Relaxed surfaces of CaTlF3 (R3c)

Miller indices refer to the conventional cell with roughly a = 6.2 Å, c = 15.6 Å. A slab's termination, or an adsorbate's site, needn't be the most stable one. Unless it was free, the lattice is the bulk crystal's, which may come from another functional.

A (01-12) slab (6 Ca, 18 F and 6 Tl atoms), relaxed in r2SCAN with the first 10 atoms held:
30
Lattice="6.2621 0 0 0 6.2864 0 0 0 26.2533" pbc="T T F"
F 3.04 3.456 11.947
F 6.171 5.973 11.947
Tl 3.299 0 12.052
Tl 0.168 3.143 12.052
F 1.675 1.471 13.865
F 4.806 1.672 13.865
Ca 0.021 0 14.174
Ca 3.152 3.143 14.174
F 1.361 4.502 14.307
F 4.492 4.927 14.307
Tl 3.506 0.129 7.543
Tl 0.375 3.015 7.543
F 6.039 0.589 7.61
F 2.908 2.554 7.61
F 5.059 4.419 9.533
F 1.928 5.01 9.533
Ca 3.214 3.157 9.726
Ca 0.082 6.272 9.726
F 4.392 1.21 9.932
F 1.261 1.933 9.932
F 6.163 0.267 16.393
F 3.032 2.876 16.393
Tl 0.125 3.174 16.43
Tl 3.256 6.256 16.43
F 1.588 4.735 18.4
F 4.719 4.695 18.4
Ca 0.009 0.032 18.549
Ca 3.14 3.112 18.549
F 4.628 1.499 18.754
F 1.497 1.645 18.754

A (11-20) slab (8 Ca, 24 F and 8 Tl atoms), relaxed in r2SCAN with the first 16 atoms held:
40
Lattice="6.2621 0 0 -0.0486 8.873 0 0 0 27.3916" pbc="T T F"
F 6.146 6.678 11.811
Ca 0.045 0.032 12.124
Tl 3.299 2.347 12.124
Ca 0.021 4.469 12.124
Tl 3.275 6.783 12.124
F 6.171 2.241 12.437
F 4.492 4.601 13.483
F 1.651 8.596 13.595
F 4.782 8.596 13.796
F 1.361 4.601 13.908
F 3.04 2.241 14.954
Ca 3.176 0.032 15.267
Tl 0.168 2.347 15.267
Ca 3.152 4.469 15.267
Tl 0.144 6.783 15.267
F 3.015 6.678 15.58
F 5.201 0.026 7.976
F 1.089 4.507 7.999
F 3.073 2.25 8.8
Tl 0.062 2.278 8.903
Ca 3.307 0.059 9.03
Tl 6.222 6.741 8.997
Ca 2.985 4.461 9.051
F 3.228 6.685 9.05
F 1.411 0.091 10.29
F 4.862 4.252 10.328
F 4.449 0.143 10.884
F 1.868 4.321 10.908
F 1.318 0.143 16.508
F 4.999 4.321 16.483
F 4.543 0.091 17.102
F 1.73 4.252 17.063
Ca 6.116 4.461 18.34
F 0.096 6.685 18.341
Ca 0.176 0.059 18.361
Tl 3.091 6.741 18.394
Tl 3.193 2.278 18.488
F 6.204 2.25 18.592
F 2.069 0.026 19.416
F 4.22 4.507 19.392

A (02-21) slab (8 Ca, 24 F and 8 Tl atoms), relaxed in r2SCAN with the first 15 atoms held:
40
Lattice="6.2864 0 0 -3.1432 10.3663 0 0 0 25.5686" pbc="T T F"
F 4.614 0.464 10.996
Tl 0 5.863 11.343
F 3.456 5.583 11.359
F 1.359 0.369 11.53
Ca 0 9.468 11.984
F 1.672 8.001 12.336
F -0.313 2.753 12.699
Tl 3.143 3.033 12.683
F -1.359 7.906 12.87
Ca 3.143 6.638 13.324
F 1.471 5.171 13.676
Tl 0 0.203 14.023
F 0.313 10.29 14.039
F 4.502 5.076 14.21
Ca 0 3.808 14.664
F 0.093 9.273 7.153
Ca -0.134 7.398 8.085
F 4.379 6.217 8.19
Tl 3.011 0.946 8.421
F 0.566 0.682 8.838
F 1.403 6.081 8.809
Ca 3.146 4.803 9.357
F 4.802 3.425 9.767
F -0.385 8.417 10.008
Tl 3.125 8.897 9.956
F 1.728 3.354 10.269
Ca -0.011 1.992 10.579
F 1.625 2.228 14.896
Tl 0.013 7.81 15.218
F 2.758 7.596 15.32
F 5.02 2.203 15.687
Ca 3.124 1.021 16.065
F -1.634 9.829 16.436
F 0.507 4.532 16.719
Tl 3.108 4.77 16.867
F 1.269 9.743 16.911
Ca 3.052 8.6 17.229
F 2.449 2.293 17.746
Tl 0.074 2.559 18.057
F 3.166 6.808 18.302
